Relaxed point defects in PbCaBi4Nb4O18 (Cm)

Each is one defect in a periodic cell, named by the atoms that it adds and removes. Nearby atoms may have rearranged, and its site needn't be the most stable one. Unless it was free, the lattice is the bulk crystal's, which may come from another functional.

Nb in place of one O atom (Bi16Ca4Nb17O71Pb4, charge +6, atomic moments summing to 0.9 μB), loosely relaxed in r2SCAN:
112
Lattice="-11.0685 0 -0.1305 -5.4998 0 11.0956 -2.7499 12.4864 5.5478" pbc="T T T"
Pb -5.474 0.014 0.035
O -7.105 1.639 1.321
O -1.524 1.554 1.4
O -5.039 0.087 2.52
O -6.021 3.941 2.5
Nb -10.986 2.138 2.571
O -11.335 3.947 2.586
Ca -8.147 0 2.749
Nb -5.365 2.085 2.691
Bi -7.926 4.889 2.959
Bi -2.42 5.104 3.21
O -9.42 2.02 3.636
O -3.845 2.379 3.749
O -12.267 1.543 3.903
O -6.721 1.67 4.054
O -12.007 6.564 4.131
O -4.09 6.169 4.31
O -6.921 6.291 4.258
O -10.158 8.634 4.756
O -3.001 0.039 5.234
O -13.049 3.883 5.211
O -7.908 3.907 5.242
Nb -10.885 10.505 5.287
Nb -13.761 2.047 5.379
Nb -8.181 2.043 5.39
O -5.373 8.462 5.438
Nb -5.482 10.461 5.439
Pb -13.774 12.464 5.439
Pb -11.005 0.006 5.461
Nb -11.386 7.434 5.716
Bi -10.948 4.255 5.82
Bi -5.71 4.87 5.94
Bi -7.92 7.723 5.875
Bi -3.388 7.657 5.905
O -9.97 2.276 6.337
O -9.8 6.497 6.309
O -12.077 9.216 6.378
O -4.337 2.27 6.48
O -7.078 10.346 6.559
O -12.616 1.618 6.843
O -7.14 1.584 6.894
O -12.458 6.355 6.933
O -4.21 10.736 6.881
O -9.774 10.841 6.879
O -6.947 6.254 7.117
O -4.261 6.137 7.165
O -13.186 12.133 7.802
O -10.501 0.095 7.931
O -11.359 3.93 7.881
O -14.326 8.46 7.903
O -5.1 0.024 8.028
O -5.948 3.891 8.043
O -8.507 8.494 8.075
Nb -13.705 10.262 8.216
Nb -8.205 10.356 8.224
Ca -13.778 0.019 8.295
Nb -10.935 1.989 8.253
Nb -5.408 2.032 8.268
Ca -5.381 12.385 8.388
Bi -13.532 5.074 8.515
Bi -5.337 7.432 8.723
Bi -7.985 4.837 8.754
Bi -10.769 7.673 8.939
O -14.926 2.155 9.203
O -9.388 2.243 9.297
O -12.149 9.935 9.292
O -6.635 10.35 9.383
O -6.739 1.64 9.619
O -12.285 1.685 9.564
O -14.96 10.693 9.561
O -9.507 10.802 9.598
O -15.03 6.223 9.813
O -12.255 6.278 9.818
O -6.695 6.138 9.911
O -9.481 6.178 9.87
O -11.308 12.412 10.698
O -8.527 0.011 10.822
O -7.709 3.91 10.851
O -13.37 3.981 10.869
O -10.505 8.491 10.931
Nb -16.519 10.406 10.914
Nb -13.742 2.161 10.985
Nb -10.97 10.441 11.001
Nb -8.188 2.088 11.061
O -16.138 8.514 11.091
Pb -8.195 12.444 11.107
Bi -16.53 4.981 11.301
Bi -13.772 7.479 11.294
Bi -11.051 4.911 11.368
Bi -8.329 7.433 11.409
O -15.449 2.157 11.918
O -9.853 2.32 12.033
O -12.601 10.312 12.009
O -7.009 10.288 12.182
O -15.344 10.954 12.402
O -9.807 10.821 12.487
O -9.595 6.104 12.632
O -12.362 6.241 12.563
O -15.151 6.28 12.587
O -6.802 6.274 12.638
Bi -16.407 7.883 13.375
O -14.17 8.574 13.474
O -8.575 8.469 13.638
Nb -13.727 10.392 13.667
Nb -8.215 10.31 13.79
Ca -10.894 12.453 13.953
Bi -10.825 7.399 14.058
O -17.768 10.349 14.877
O -12.223 10.346 14.86
O -14.992 11.018 15.049
O -9.527 10.752 15.187
O -16.824 12.418 16.349

Nb in place of one Ca atom (Bi16Ca3Nb17O72Pb4, charge +3), loosely relaxed in r2SCAN:
112
Lattice="-11.0685 0 -0.1305 -5.4998 0 11.0956 -2.7499 12.4864 5.5478" pbc="T T T"
Pb -11.045 0.002 -0.127
O -1.538 1.628 1.433
O -7.421 1.358 1.509
O -10.015 0.001 2.375
O -5.047 0.001 2.384
O -5.985 3.854 2.496
Nb -5.414 2.068 2.643
Nb -10.944 2.234 2.584
O -11.312 4.027 2.602
Nb -8.168 0.001 2.924
Ca -2.653 0 2.872
Bi -8.048 5.013 3.028
Bi -2.506 5.036 3.112
O -9.312 2.179 3.593
O -3.927 2.186 3.757
O -6.839 1.423 3.934
O -12.227 1.615 3.915
O -12.301 6.307 4.245
O -3.977 6.234 4.316
O -9.523 6.261 4.268
O -6.748 6.252 4.287
O -8.635 0.001 4.926
O -2.973 0 5.227
O -13.292 3.906 5.179
O -7.755 3.912 5.256
Nb -13.73 2.093 5.382
Nb -8.237 2.128 5.437
O -10.504 8.645 5.352
O -5.054 8.555 5.352
Nb -11.073 10.426 5.403
Pb -11.029 0.001 5.501
Nb -5.447 10.37 5.494
Pb -5.405 0 5.589
Bi -13.855 7.429 5.721
Bi -11.099 4.993 5.785
Bi -8.353 7.497 5.82
Bi -5.582 5.008 5.877
O -12.763 10.192 6.322
O -9.877 2.21 6.4
O -7.194 10.267 6.439
O -4.325 2.218 6.498
O -12.608 1.621 6.854
O -7.093 1.557 6.863
O -12.429 6.24 6.997
O -9.648 6.209 7.041
O -4.287 10.86 6.981
O -4.099 6.184 7.123
O -6.891 6.285 7.09
O -10.17 11.129 7.058
O -10.571 0 7.962
O -11.363 3.928 8.004
O -5.9 3.913 8.048
O -8.732 8.633 8.047
O -5.045 0 8.052
Nb -13.693 10.254 8.131
Nb -10.951 2.097 8.212
Nb -5.421 2.105 8.238
O -14.062 8.462 8.151
Nb -8.165 10.419 8.191
Ca -13.711 0 8.294
Ca -8.19 0.001 8.447
Bi -13.536 4.978 8.549
Bi -8.051 5.003 8.616
Bi -10.797 7.475 8.577
Bi -5.256 7.455 8.66
O -12.061 10.311 9.141
O -14.934 2.237 9.197
O -9.379 2.158 9.279
O -6.677 10.304 9.305
O -14.976 10.872 9.463
O -9.588 11.065 9.483
O -12.256 1.668 9.578
O -6.73 1.651 9.63
O -15.05 6.182 9.792
O -12.273 6.225 9.815
O -9.497 6.236 9.835
O -6.727 6.255 9.863
O -14.154 0 10.568
O -16.043 8.582 10.725
O -8.533 0.001 10.833
O -10.507 8.575 10.806
O -13.251 3.841 10.905
O -7.803 3.932 10.898
Nb -16.48 10.395 10.931
Pb -10.918 0.001 11.031
Nb -13.824 2.062 10.95
Nb -8.197 2.118 11.042
Nb -10.987 10.36 10.985
Bi -16.605 5.059 11.269
Bi -13.849 7.493 11.333
Bi -11.103 4.989 11.366
Bi -8.334 7.481 11.427
O -15.515 2.294 11.87
O -12.627 10.278 11.949
O -9.944 2.221 11.986
O -7.075 10.27 12.046
O -15.357 10.864 12.403
O -9.842 10.931 12.411
O -15.179 6.248 12.545
O -9.641 6.202 12.64
O -12.397 6.277 12.588
O -6.851 6.303 12.669
O -14.111 8.558 13.556
O -8.65 8.575 13.597
Nb -13.701 10.39 13.761
Nb -8.171 10.383 13.788
Bi -16.285 7.512 14.1
Bi -10.801 7.484 14.162
O -17.683 10.251 14.744
O -12.128 10.33 14.827
O -15.005 10.82 15.127
O -9.48 10.836 15.179

Nb in place of one Bi atom (Bi15Ca4Nb17O72Pb4, charge +2), loosely relaxed in r2SCAN:
112
Lattice="-11.0685 0 -0.1305 -5.4998 0 11.0956 -2.7499 12.4864 5.5478" pbc="T T T"
O -7.125 1.592 1.314
O -1.584 1.572 1.379
O -11.39 3.935 2.442
O -5.85 3.933 2.521
Nb -10.967 2.103 2.576
Nb -5.43 2.066 2.642
Bi -7.837 4.902 3.063
Bi -2.441 5.06 3.173
Nb -10.626 7.186 3.158
O -9.401 2.149 3.632
O -3.866 2.151 3.696
O -12.27 1.626 3.937
O -6.753 1.631 3.987
O -9.487 6.159 4.221
O -12.137 6.32 4.215
O -6.72 6.26 4.35
O -3.916 6.226 4.38
O -10.731 8.559 4.632
O -3.05 0.015 5.225
O -13.298 3.937 5.167
O -7.753 3.898 5.235
O -4.991 8.561 5.308
Nb -11.044 10.397 5.32
Nb -13.773 2.099 5.358
Nb -8.241 2.084 5.42
Pb -13.761 12.479 5.441
Pb -11.024 0.012 5.471
Pb -5.474 0.011 5.513
Nb -5.48 10.399 5.465
Pb -8.24 12.46 5.501
Bi -5.526 4.985 5.947
Bi -13.895 7.543 5.869
Bi -11.134 4.935 5.952
Bi -8.243 7.484 5.996
O -12.665 10.125 6.347
O -9.914 2.233 6.394
O -7.146 10.199 6.423
O -4.369 2.288 6.454
O -12.638 1.612 6.82
O -9.871 10.656 6.802
O -7.112 1.627 6.891
O -4.339 10.868 6.918
O -9.676 6.23 7.043
O -12.439 6.271 7.051
O -6.874 6.278 7.124
O -4.12 6.216 7.185
O -5.086 0.045 7.931
O -13.317 12.436 7.872
O -11.419 3.918 7.995
O -14.211 8.55 7.989
O -7.84 12.449 7.952
O -5.859 3.948 8.105
O -8.54 8.483 8.084
Nb -13.72 10.403 8.141
Nb -10.957 2.06 8.178
Nb -5.427 2.095 8.235
Nb -8.179 10.365 8.21
Ca -13.771 0.027 8.322
Ca -10.944 12.447 8.322
Ca -8.203 0.028 8.377
Ca -5.428 12.476 8.42
Bi -13.564 5.028 8.616
Bi -10.75 7.522 8.665
Bi -5.234 7.546 8.747
Bi -7.982 4.977 8.759
O -14.921 2.128 9.175
O -9.392 2.19 9.23
O -12.156 10.252 9.206
O -6.598 10.308 9.247
O -12.28 1.644 9.536
O -9.506 10.797 9.533
O -15.023 10.854 9.492
O -6.74 1.651 9.596
O -12.259 6.295 9.84
O -15.022 6.25 9.866
O -9.498 6.24 9.885
O -6.724 6.275 9.971
O -16.04 8.599 10.741
O -11.326 12.454 10.702
O -13.321 3.937 10.855
O -7.763 3.927 10.905
O -10.452 8.578 10.856
Nb -16.538 10.414 10.921
Nb -13.749 2.126 10.953
Nb -8.213 2.09 11.026
Nb -11.026 10.395 10.993
Bi -16.587 5.086 11.389
Bi -11.029 5.051 11.398
Bi -13.839 7.508 11.377
Bi -8.326 7.588 11.487
O -15.445 2.207 11.888
O -9.9 2.218 11.966
O -12.697 10.131 11.963
O -7.166 10.239 11.97
O -15.407 10.943 12.365
O -9.889 10.912 12.436
O -9.534 6.201 12.65
O -12.344 6.314 12.619
O -15.124 6.264 12.665
O -6.591 6.526 12.877
O -13.329 12.462 13.5
O -14.599 8.578 13.601
O -8.632 8.58 13.623
Nb -13.79 10.361 13.716
Nb -8.221 10.436 13.75
Bi -10.704 7.514 14.261
O -17.748 10.481 14.667
O -12.25 10.157 14.781
O -15.036 10.91 15.063
O -9.555 10.853 15.098
O -16.837 12.405 16.301
O -11.341 12.462 16.274

Nb in place of one Pb atom (Bi16Ca4Nb17O72Pb3, charge +3), loosely relaxed in r2SCAN:
112
Lattice="-11.0685 0 -0.1305 -5.4998 0 11.0956 -2.7499 12.4864 5.5478" pbc="T T T"
Pb -5.503 0 -0.007
Nb -11.031 0.002 0.122
O -4.237 2.193 0.966
O -1.439 1.349 1.288
O -7.182 1.549 1.262
O -10.511 -0.001 2.096
O -5.125 -0.001 2.436
O -11.392 3.929 2.387
O -5.906 3.903 2.453
Nb -10.988 2.122 2.577
Nb -5.473 2.081 2.692
Ca -8.195 0 2.863
Ca -2.727 0 2.892
Bi -8.037 4.995 3.06
Bi -2.531 4.981 3.115
O -9.443 2.094 3.656
O -3.92 2.162 3.759
O -12.309 1.61 3.874
O -6.777 1.667 4.039
O -12.289 6.231 4.204
O -9.549 6.218 4.273
O -6.749 6.249 4.316
O -4.002 6.203 4.325
O -13.307 3.906 5.159
O -4.909 8.667 5.248
O -8.546 -0.001 5.264
O -3.005 0 5.282
O -7.824 3.912 5.28
Nb -13.758 2.096 5.383
O -10.705 8.506 5.413
Nb -11.046 10.298 5.371
Nb -5.449 10.458 5.437
Pb -10.979 -0.001 5.531
Nb -8.223 2.09 5.5
Bi -13.876 7.469 5.724
Bi -11.1 5.009 5.777
Bi -5.589 4.993 5.861
Bi -8.352 7.449 5.851
O -12.83 10.413 6.223
O -9.909 2.224 6.457
O -4.347 2.261 6.488
O -6.987 10.291 6.514
O -9.932 10.937 6.81
O -4.187 11.137 6.835
O -12.594 1.651 6.853
O -7.103 1.643 6.997
O -12.429 6.258 6.998
O -9.66 6.188 7.059
O -4.127 6.207 7.1
O -6.899 6.259 7.08
O -4.948 0 7.909
O -14.143 8.556 7.936
O -10.625 0 7.978
O -8.656 8.581 8.001
O -11.387 3.921 8.12
Nb -13.739 10.363 8.125
Nb -10.953 2.112 8.212
O -5.911 3.86 8.188
Nb -8.223 10.403 8.239
Ca -13.687 -0.001 8.285
Ca -8.241 0 8.317
Nb -5.342 2.067 8.281
Bi -13.582 5.046 8.509
Bi -8.025 4.975 8.638
Bi -10.788 7.49 8.608
Bi -5.28 7.505 8.664
O -14.768 2.273 9.066
O -9.278 2.147 9.217
O -12.194 10.392 9.203
O -6.672 10.324 9.308
O -15.06 10.876 9.422
O -12.289 1.601 9.608
O -9.528 10.818 9.586
O -15.039 6.255 9.752
O -12.299 6.267 9.821
O -6.302 1.346 9.89
O -9.498 6.236 9.864
O -6.753 6.282 9.873
O -14.7 0 10.581
O -8.537 -0.001 10.634
O -16.059 8.58 10.706
O -7.659 3.818 10.796
O -10.575 8.573 10.827
Nb -13.796 2.188 10.919
Nb -16.508 10.39 10.93
Nb -8.198 2.027 10.985
O -13.452 3.98 10.961
Nb -10.973 10.396 11.048
Pb -8.164 12.485 11.122
Bi -16.625 5.015 11.272
Bi -13.85 7.477 11.326
Bi -11.103 5.035 11.401
Bi -8.339 7.49 11.407
O -15.579 2.074 11.771
O -7.097 10.225 12.037
O -12.658 10.262 12.006
O -15.344 10.834 12.4
O -15.179 6.227 12.546
O -9.852 10.842 12.545
O -9.648 6.226 12.629
O -12.411 6.297 12.606
O -6.877 6.278 12.647
O -14.136 8.564 13.67
O -8.66 8.625 13.744
Nb -13.704 10.374 13.76
Nb -8.092 10.417 13.83
Bi -16.332 7.44 14.056
Bi -10.776 7.51 14.187
O -17.518 10.217 14.614
O -12.028 10.339 14.765
O -15.038 10.884 15.156
O -9.051 11.142 15.44

Bi in place of one O atom (Bi17Ca4Nb16O71Pb4, charge +1), loosely relaxed in r2SCAN:
112
Lattice="-11.0685 0 -0.1305 -5.4998 0 11.0956 -2.7499 12.4864 5.5478" pbc="T T T"
Pb -5.305 0.114 -0.004
O -7.153 1.591 1.335
O -1.593 1.567 1.414
O -4.984 0.078 2.442
O -11.41 3.89 2.391
O -6.036 3.934 2.528
Nb -10.959 2.066 2.593
Nb -5.452 2.097 2.699
Ca -8.219 0.03 2.895
Bi -2.536 4.84 3.066
Bi -8.04 5.009 3.058
O -9.392 2.144 3.655
O -3.897 2.28 3.749
O -12.276 1.622 3.944
O -6.741 1.646 4.06
O -12.333 6.118 4.071
O -4.103 6.028 4.272
O -6.833 6.288 4.316
O -9.715 6.503 4.394
O -13.259 3.891 5.153
O -3.005 0.028 5.258
O -7.843 3.931 5.292
O -5.115 8.488 5.346
Nb -10.808 10.908 5.346
Nb -13.763 2.081 5.374
Nb -8.251 2.086 5.477
Nb -5.45 10.333 5.466
Pb -5.432 0.011 5.589
Pb -2.819 12.468 5.593
Bi -11.25 8.308 5.719
Bi -11.138 4.903 5.788
Bi -5.643 4.844 5.888
Bi -2.986 7.292 5.851
Bi -8.231 7.464 5.887
O -9.933 2.232 6.402
O -12.445 10.278 6.382
O -4.352 2.281 6.483
O -7.132 10.285 6.454
O -12.619 1.647 6.854
O -7.129 1.623 6.933
O -4.282 10.803 6.921
O -9.762 11.078 6.915
O -12.561 6.049 6.962
O -9.581 6.128 7.122
O -6.876 6.225 7.099
O -4.2 6.013 7.207
O -10.565 0.006 7.945
O -14.114 8.507 7.893
O -13.326 12.439 7.905
O -5.057 0.097 8.012
O -11.334 3.921 8.012
O -5.948 3.91 8.014
Nb -13.662 10.321 8.123
Ca -13.753 0.066 8.185
Nb -10.953 2.085 8.206
O -8.575 8.579 8.184
Nb -8.155 10.407 8.223
Nb -5.402 2.1 8.281
Ca -5.363 12.436 8.44
Bi -13.58 4.933 8.558
Bi -8.076 4.941 8.582
Bi -5.281 7.405 8.65
Bi -10.729 7.469 8.705
O -14.914 2.365 9.186
O -12.112 10.239 9.22
O -9.375 2.155 9.282
O -6.578 10.378 9.277
O -14.973 10.756 9.511
O -12.291 1.727 9.572
O -9.473 10.881 9.588
O -6.709 1.684 9.657
O -15.025 6.216 9.771
O -12.278 6.212 9.831
O -6.727 6.202 9.833
O -9.446 6.141 9.918
O -14.23 0.172 10.571
O -16.116 8.521 10.826
O -11.323 12.475 10.762
O -7.731 3.927 10.948
O -10.478 8.557 10.863
Nb -16.486 10.352 10.916
Nb -13.749 2.221 10.998
O -13.353 4.033 11.015
Nb -10.919 10.386 10.988
Pb -13.736 12.481 11.03
Nb -8.206 2.132 11.051
Bi -16.616 4.895 11.263
Bi -13.874 7.438 11.323
Bi -11.111 4.974 11.414
Bi -8.293 7.412 11.38
O -15.46 2.222 11.899
O -12.628 10.234 11.94
O -9.901 2.309 12.004
O -7.103 10.29 12.023
O -15.368 10.89 12.383
O -15.172 6.148 12.54
O -9.813 10.874 12.474
O -9.633 6.198 12.623
O -6.874 6.167 12.576
O -12.393 6.297 12.637
O -14.199 8.563 13.531
Nb -13.649 10.342 13.647
O -8.476 8.499 13.749
Nb -8.137 10.341 13.799
Bi -16.483 7.429 13.874
Ca -10.917 12.483 13.964
Bi -10.78 7.417 14.162
O -17.654 10.522 14.686
O -12.145 10.277 14.79
O -14.964 10.898 15.077
O -9.494 10.795 15.152
O -11.247 12.472 16.334

Bi in place of one O atom (Bi17Ca4Nb16O71Pb4, charge +3), loosely relaxed in r2SCAN:
112
Lattice="-11.0685 0 -0.1305 -5.4998 0 11.0956 -2.7499 12.4864 5.5478" pbc="T T T"
O -1.735 1.545 1.393
O -7.249 1.655 1.42
O -10.541 0.065 2.498
Nb -11.372 1.849 2.461
O -5.859 3.968 2.505
Nb -5.436 2.149 2.657
O -11.044 3.732 2.713
Bi -8.772 3.043 2.774
Bi -7.905 5.829 2.949
Bi -2.533 5.032 3.05
O -3.88 2.125 3.743
O -12.351 1.558 4.032
O -6.783 1.708 4.042
O -12.297 6.266 4.187
O -3.917 6.219 4.316
O -9.621 6.354 4.313
O -6.59 6.614 4.568
O -8.183 3.802 4.979
O -8.599 0.074 5.14
O -13.334 3.898 5.275
O -10.763 8.514 5.288
O -4.835 8.639 5.281
Nb -11.008 10.36 5.425
Nb -5.436 10.419 5.527
Pb -8.236 12.417 5.542
Nb -8.212 1.979 5.575
Nb -2.755 2.117 5.555
Bi -11.042 5.012 5.694
Bi -13.763 7.487 5.748
Bi -5.521 5.139 5.845
Bi -8.342 7.572 5.961
O -9.983 2.159 6.339
O -12.693 10.331 6.418
O -4.443 2.246 6.476
O -7.106 10.178 6.481
O -12.67 1.583 6.891
O -9.852 10.765 6.896
O -12.374 6.246 6.969
O -4.311 10.906 7.003
O -7.132 1.663 7.056
O -9.641 6.169 7.073
O -6.918 6.287 7.148
O -4.111 6.255 7.051
O -11.397 3.893 8.042
O -7.891 12.46 7.99
Nb -11.015 2.067 8.109
O -14.117 8.507 8.069
O -8.599 8.503 8.139
O -5.828 3.972 8.178
Nb -13.746 10.332 8.171
Nb -8.193 10.355 8.246
Nb -5.427 2.151 8.275
Ca -10.909 12.308 8.357
Bi -13.519 4.952 8.499
Bi -10.801 7.458 8.54
Ca -5.58 12.384 8.504
Bi -8.027 5.003 8.628
Bi -5.278 7.515 8.652
O -9.361 2.144 9.167
O -14.888 2.154 9.157
O -12.155 10.312 9.238
O -6.618 10.322 9.283
O -15.04 10.804 9.535
O -12.218 1.598 9.558
O -9.502 10.806 9.613
O -6.699 1.645 9.672
O -15.055 6.203 9.725
O -12.293 6.258 9.713
O -9.506 6.229 9.856
O -6.726 6.253 9.902
O -13.291 3.902 10.713
O -16.141 8.517 10.699
Nb -13.741 2.083 10.846
Nb -8.346 2.13 10.866
O -7.822 3.905 10.911
O -10.506 8.517 10.882
O -5.81 12.431 10.883
Nb -10.963 10.295 10.998
Nb -16.524 10.352 10.961
Bi -13.836 7.582 11.142
Pb -13.756 12.381 11.08
Pb -8.178 12.464 11.12
Bi -16.519 5.069 11.235
Bi -11.031 5.078 11.345
Bi -8.26 7.466 11.41
O -15.423 2.212 11.893
O -9.96 2.194 11.952
O -12.651 10.207 11.961
O -7.158 10.222 12.005
O -12.186 6.595 12.327
O -15.376 10.725 12.438
O -15.125 6.325 12.453
O -9.867 10.868 12.467
O -9.499 6.17 12.669
O -6.778 6.243 12.677
O -13.343 12.403 13.525
O -14.024 8.419 13.637
O -7.779 12.482 13.565
O -8.515 8.538 13.693
Nb -13.66 10.284 13.767
Nb -8.148 10.428 13.791
Ca -16.437 12.397 13.864
Ca -10.965 12.4 13.974
Bi -16.385 7.579 14.124
Bi -10.566 7.706 14.247
O -17.655 10.331 14.72
O -12.08 10.233 14.808
O -14.978 10.695 15.134
O -9.448 10.868 15.157
O -16.795 12.456 16.216
O -11.33 12.437 16.303
Pb -19.212 12.444 16.465

Bi in place of one O atom (Bi17Ca4Nb16O71Pb4, charge +5), loosely relaxed in r2SCAN:
112
Lattice="-11.0685 0 -0.1305 -5.4998 0 11.0956 -2.7499 12.4864 5.5478" pbc="T T T"
Pb -0.089 0.026 0.093
O -7.166 1.612 1.314
O -1.596 1.596 1.403
O -5.095 0.072 2.431
O -11.387 3.931 2.438
O -6.072 3.944 2.497
Nb -10.969 2.099 2.615
Nb -5.462 2.111 2.697
Ca -8.202 0.022 2.861
Bi -8.027 5.058 3.044
Bi -2.39 5.044 3.178
O -9.416 2.157 3.695
O -3.907 2.3 3.751
O -12.29 1.639 3.952
O -12.131 6.487 4.011
O -6.756 1.658 4.065
O -9.538 6.889 4.159
O -4.028 6.206 4.328
O -6.758 6.269 4.328
O -13.159 3.911 5.216
O -3.022 0.062 5.292
O -7.814 3.933 5.317
Nb -13.797 2.056 5.386
Nb -11.076 10.711 5.39
Pb -11.013 0.001 5.463
Nb -8.215 2.104 5.462
O -5.208 8.496 5.48
Nb -5.501 10.419 5.505
Bi -11.067 7.51 5.59
Pb -8.214 12.481 5.597
Bi -7.883 7.545 5.809
Bi -11.108 4.417 5.928
Bi -5.579 4.854 5.909
Bi -3.195 7.585 5.902
O -9.951 2.271 6.413
O -12.642 10.198 6.384
O -4.372 2.27 6.503
O -7.175 10.304 6.478
O -12.367 6.196 6.75
O -9.644 6.418 6.766
O -7.119 1.587 6.935
O -12.631 1.656 6.853
O -9.893 10.753 6.884
O -4.344 10.863 6.949
O -6.831 6.211 7.099
O -4.164 6.152 7.153
O -13.338 12.438 7.934
O -10.628 0.007 8.013
O -11.383 3.905 7.975
O -14.222 8.541 7.955
O -5.914 3.903 8.094
Ca -13.759 0.068 8.226
Nb -13.7 10.367 8.176
Nb -10.953 1.978 8.253
Nb -5.434 2.054 8.289
O -8.498 8.525 8.252
Nb -8.184 10.365 8.271
Bi -13.532 5.052 8.534
Ca -5.424 12.472 8.455
Bi -7.98 4.893 8.68
Bi -5.289 7.465 8.71
Bi -10.68 7.616 8.861
O -14.921 2.191 9.197
O -12.15 10.217 9.236
O -9.385 2.17 9.268
O -6.602 10.414 9.322
O -6.743 1.633 9.639
O -12.299 1.695 9.581
O -15.014 10.803 9.555
O -9.506 10.862 9.583
O -15.018 6.21 9.747
O -12.226 6.268 9.786
O -9.461 6.192 9.88
O -6.703 6.181 9.866
O -14.101 0.024 10.673
O -8.573 0.002 10.794
O -7.76 3.917 10.807
O -13.368 4.038 10.835
O -11.32 12.465 10.751
O -16.107 8.526 10.883
O -10.525 8.552 10.86
Nb -16.501 10.369 10.943
Nb -13.764 2.233 10.977
Nb -10.979 10.455 11.035
Nb -8.25 2.108 11.062
Pb -8.211 12.468 11.14
Bi -16.577 4.899 11.243
Bi -13.755 7.478 11.223
Bi -11.072 4.94 11.424
Bi -8.278 7.448 11.393
O -15.448 2.215 11.914
O -9.92 2.316 12.007
O -12.63 10.334 11.978
O -7.093 10.273 12.075
O -15.118 6.186 12.437
O -15.394 10.911 12.428
O -9.826 10.856 12.498
O -9.6 6.158 12.627
O -6.802 6.227 12.566
O -12.375 6.29 12.591
O -14.075 8.554 13.334
Bi -16.311 7.615 13.513
O -8.605 8.512 13.615
O -7.798 12.472 13.62
Nb -13.723 10.337 13.722
Nb -8.174 10.334 13.825
Ca -10.939 12.452 13.971
Bi -10.736 7.449 14.068
O -17.678 10.188 14.79
O -12.174 10.283 14.818
O -15.056 10.538 15.166
O -9.503 10.751 15.2

Bi in place of one O atom (Bi17Ca4Nb16O71Pb4, charge -1), loosely relaxed in r2SCAN:
112
Lattice="-11.0685 0 -0.1305 -5.4998 0 11.0956 -2.7499 12.4864 5.5478" pbc="T T T"
Pb -5.365 0.067 -0.029
Pb -0.061 0.031 0.078
O -7.152 1.584 1.356
O -1.633 1.605 1.449
O -11.432 3.926 2.339
O -4.984 0.026 2.412
O -10.671 0.077 2.485
O -5.808 3.913 2.483
Nb -10.968 2.097 2.636
Nb -5.438 2.069 2.69
Ca -8.254 0.03 2.885
Bi -8.041 4.932 2.999
Bi -2.558 4.87 3.002
O -9.394 2.232 3.681
O -3.873 2.163 3.753
O -6.752 1.645 4.044
O -12.279 1.73 4.018
O -12.338 6.104 4.019
O -9.452 6.161 4.135
O -4.049 6.081 4.258
O -6.726 6.169 4.26
O -13.387 3.951 5.231
O -3.002 0.017 5.311
O -7.787 3.911 5.326
Nb -13.77 2.133 5.403
O -5.084 8.521 5.353
Nb -10.936 10.806 5.4
Pb -11.012 -0.001 5.514
Nb -8.245 2.095 5.485
Nb -5.468 10.356 5.486
Pb -5.411 0.002 5.597
Bi -11.124 5.085 5.745
Bi -11.059 8.176 5.676
Bi -5.572 4.869 5.839
Bi -8.191 7.418 5.819
Bi -2.916 7.363 5.866
O -9.924 2.233 6.427
O -7.164 10.247 6.43
O -12.673 10.627 6.443
O -4.393 2.241 6.477
O -7.129 1.594 6.941
O -12.637 1.669 6.889
O -9.821 11.045 6.921
O -4.361 10.867 6.972
O -12.573 6.121 7.054
O -9.477 6.06 7.14
O -6.817 6.19 7.1
O -4.177 6.067 7.16
O -14.107 8.555 7.866
O -5.051 0.059 8.016
O -5.877 3.908 8.028
O -11.348 3.955 8.107
O -8.579 8.564 8.125
Nb -13.704 10.372 8.119
Ca -13.736 0.049 8.24
Nb -10.966 2.132 8.203
Nb -8.183 10.406 8.218
Nb -5.412 2.095 8.279
Ca -5.39 12.482 8.498
Bi -13.588 4.93 8.553
Bi -8.035 4.933 8.565
Bi -5.292 7.412 8.611
Bi -10.713 7.445 8.687
O -14.926 2.322 9.199
O -12.156 10.296 9.223
O -9.391 2.158 9.272
O -6.62 10.365 9.296
O -15.027 10.806 9.531
O -12.285 1.695 9.579
O -6.748 1.708 9.633
O -9.498 10.87 9.58
O -15.013 6.236 9.719
O -12.289 6.215 9.847
O -6.722 6.224 9.819
O -9.429 6.139 9.909
O -14.22 0.16 10.576
O -11.349 12.483 10.745
O -16.112 8.525 10.804
O -10.521 8.566 10.823
Nb -16.495 10.352 10.924
Nb -13.747 2.183 10.998
O -7.768 3.926 10.971
O -13.302 3.989 10.966
Nb -10.964 10.394 10.996
Nb -8.225 2.118 11.054
Bi -16.636 4.878 11.265
Bi -13.84 7.403 11.289
Bi -11.08 4.955 11.393
Bi -8.269 7.429 11.378
O -15.438 2.246 11.939
O -9.93 2.237 11.965
O -12.645 10.244 11.966
O -7.123 10.278 12.025
O -15.384 10.859 12.416
O -15.1 6.062 12.46
O -6.905 6.152 12.534
O -9.846 10.873 12.478
O -9.626 6.212 12.609
O -12.366 6.275 12.61
O -13.34 12.48 13.511
O -14.167 8.546 13.58
O -8.519 8.512 13.703
Nb -13.694 10.361 13.705
Nb -8.154 10.352 13.804
Bi -16.332 7.398 13.925
Ca -10.95 12.48 13.967
Bi -10.782 7.409 14.154
O -17.671 10.459 14.709
O -12.148 10.302 14.801
O -15.006 10.872 15.115
O -9.481 10.81 15.175
O -11.268 12.476 16.316
